Relaxed crystal structures

AgAlCl4 (P21/c), relaxed in r2SCAN+rVV10:
{"group": "P2_1/c", "cell": {"a": 7.035, "b": 6.483, "c": 13.156, "beta": 91.24}, "sites": [["Ag", "4e", 0.1844, 0.9894, 0.3545], ["Al", "4e", 0.7218, 0.3061, 0.9016], ["Cl", "4e", 0.689, 0.1635, 0.0469], ["Cl", "4e", 0.7987, 0.6238, 0.9258], ["Cl", "4e", 0.9554, 0.1597, 0.8239], ["Cl", "4e", 0.4732, 0.273, 0.8064]]}

CsAgSiCl6 (P-421m), relaxed in r2SCAN+rVV10:
{"group": "P-42_1m", "cell": {"a": 5.065, "c": 20.006}, "sites": [["Cs", "2c", 0, 0.5, 0.1423], ["Ag", "2c", 0, 0.5, 0.9524], ["Si", "2c", 0, 0.5, 0.3732], ["Cl", "2a", 0, 0, 0], ["Cl", "2c", 0, 0.5, 0.8277], ["Cl", "4e", 0.2271, 0.7271, 0.313], ["Cl", "4e", 0.2719, 0.7719, 0.5672]]}

CsAgSiCl6 (P21), relaxed in r2SCAN+rVV10:
{"group": "P2_1", "cell": {"a": 5.067, "b": 5.068, "c": 19.677, "beta": 95.05}, "sites": [["Cs", "2a", 0.1999, 0, 0.3547], ["Ag", "2a", 0.2663, 0.9992, 0.5484], ["Si", "2a", 0.2938, 0.8294, 0.1293], ["Cl", "2a", 0.0459, 0.0564, 0.0678], ["Cl", "2a", 0.0815, 0.6071, 0.1903], ["Cl", "2a", 0.2502, 0.4993, 0.5], ["Cl", "2a", 0.31, 0.9996, 0.6756], ["Cl", "2a", 0.4631, 0.5624, 0.8097], ["Cl", "2a", 0.4977, 0.1005, 0.9308]]}

CsAgSiCl6 (P21), relaxed in r2SCAN:
{"group": "P2_1", "cell": {"a": 5.146, "b": 5.147, "c": 20.409, "beta": 92.98}, "sites": [["Cs", "2a", 0.2216, 0, 0.3586], ["Ag", "2a", 0.2592, 1.0002, 0.5458], ["Si", "2a", 0.2763, 0.8983, 0.1297], ["Cl", "2a", 0.0407, 0.1218, 0.0706], ["Cl", "2a", 0.0616, 0.6774, 0.1885], ["Cl", "2a", 0.2501, 0.5004, 0.5], ["Cl", "2a", 0.2853, 1.0012, 0.669], ["Cl", "2a", 0.4908, 0.625, 0.8114], ["Cl", "2a", 0.5105, 0.1733, 0.9284]]}

Cs2AgCl3 (P63/mmc), relaxed in r2SCAN+rVV10:
{"group": "P6_3/mmc", "cell": {"a": 5.657, "c": 15.628}, "sites": [["Cs", "4f", "1/3", "2/3", 0.6242], ["Ag", "2c", "1/3", "2/3", 0.25], ["Cl", "2b", 0, 0, 0.25], ["Cl", "4f", "1/3", "2/3", 0.4052]]}

Cs2NaCl3 (P63/mmc), relaxed in r2SCAN+rVV10:
{"group": "P6_3/mmc", "cell": {"a": 5.619, "c": 16.644}, "sites": [["Cs", "4f", "1/3", "2/3", 0.6128], ["Na", "2c", "1/3", "2/3", 0.25], ["Cl", "2b", 0, 0, 0.25], ["Cl", "4f", "1/3", "2/3", 0.4084]]}

K2AgCl3 (P63/mmc), relaxed in r2SCAN+rVV10:
{"group": "P6_3/mmc", "cell": {"a": 5.115, "c": 15.341}, "sites": [["K", "4f", "1/3", "2/3", 0.616], ["Ag", "2c", "1/3", "2/3", 0.25], ["Cl", "2b", 0, 0, 0.25], ["Cl", "4f", "1/3", "2/3", 0.4125]]}
